Relaxed crystal structures

PbHClF2 (P21/m), relaxed in r2SCAN+rVV10:
{"group": "P2_1/m", "cell": {"a": 5.226, "b": 4.168, "c": 7.149, "beta": 103.2}, "sites": [["Pb", "2e", 0.1601, 0.25, 0.2496], ["H", "2e", 0.3789, 0.25, 0.8741], ["Cl", "2e", 0.7301, 0.25, 0.4412], ["F", "2e", 0.1182, 0.25, 0.8824], ["F", "2e", 0.5732, 0.25, 0.8806]]}

KHCl2 (R-3m), relaxed in r2SCAN+rVV10:
{"group": "R-3m", "cell": {"a": 4.8, "c": 17.946}, "sites": [["K", "3a", 0, 0, 0], ["H", "3b", 0, 0, 0.5], ["Cl", "6c", 0, 0, 0.4136]]}

NaHCl2 (C2/m), relaxed in r2SCAN+rVV10:
{"group": "C2/m", "cell": {"a": 7.264, "b": 4.065, "c": 5.955, "beta": 103.98}, "sites": [["Na", "2a", 0, 0, 0], ["H", "2d", 0, 0.5, 0.5], ["Cl", "4i", 0.1209, 0.5, 0.7528]]}

NaHCl2 (C2/m), relaxed in r2SCAN+rVV10:
{"group": "C2/m", "cell": {"a": 6.828, "b": 4.294, "c": 6.615, "beta": 120.7}, "sites": [["Na", "2a", 0, 0, 0], ["H", "2d", 0, 0.5, 0.5], ["Cl", "4i", 0.0272, 0.5, 0.7473]]}

TlHCl2 (I4/mcm), relaxed in r2SCAN:
{"group": "I4/mcm", "cell": {"a": 7.069, "c": 7.897}, "sites": [["Tl", "4a", 0, 0, 0.25], ["H", "4d", 0, 0.5, 0], ["Cl", "8h", 0.1556, 0.6556, 0]]}

CsHICl (Pbcm), relaxed in r2SCAN+rVV10:
{"group": "Pbcm", "cell": {"a": 7.688, "b": 8.008, "c": 9.11}, "sites": [["Cs", "4c", 0.2366, 0.25, 0], ["I", "4d", 0.6091, 0.1095, 0.25], ["H", "4d", 0.7889, 0.3079, 0.25], ["Cl", "4d", 0.9206, 0.4318, 0.25]]}

CsHICl (P4/mbm), relaxed in r2SCAN+rVV10:
{"group": "P4/mbm", "cell": {"a": 7.827, "c": 9.1}, "sites": [["Cs", "4e", 0, 0, 0.2209], ["H", "2d", 0, 0.5, 0], ["Cl", "4g", 0.1411, 0.6411, 0], ["H", "2c", 0, 0.5, 0.5], ["I", "4h", 0.328, 0.828, 0.5]]}

NaHCl2 (Pnnm), relaxed in r2SCAN:
{"group": "Pnnm", "cell": {"a": 5.853, "b": 6.863, "c": 4.127}, "sites": [["Na", "2a", 0, 0, 0], ["H", "2c", 0, 0.5, 0], ["Cl", "4g", 0.213, 0.3644, 0]]}

RbHCl2 (Pnnm), relaxed in r2SCAN+rVV10:
{"group": "Pnnm", "cell": {"a": 6.195, "b": 8.004, "c": 4.99}, "sites": [["Rb", "2a", 0, 0, 0], ["H", "2c", 0, 0.5, 0], ["Cl", "4g", 0.1953, 0.3781, 0]]}

KHCl2 (Pnnm), relaxed in r2SCAN:
{"group": "Pnnm", "cell": {"a": 6.204, "b": 7.624, "c": 4.759}, "sites": [["K", "2a", 0, 0, 0], ["H", "2c", 0, 0.5, 0], ["Cl", "4g", 0.2008, 0.3779, 0]]}

KHCl2 (Pnnm), relaxed in r2SCAN+rVV10:
{"group": "Pnnm", "cell": {"a": 6.137, "b": 7.585, "c": 4.669}, "sites": [["K", "2a", 0, 0, 0], ["H", "2c", 0, 0.5, 0], ["Cl", "4g", 0.2005, 0.3749, 0]]}
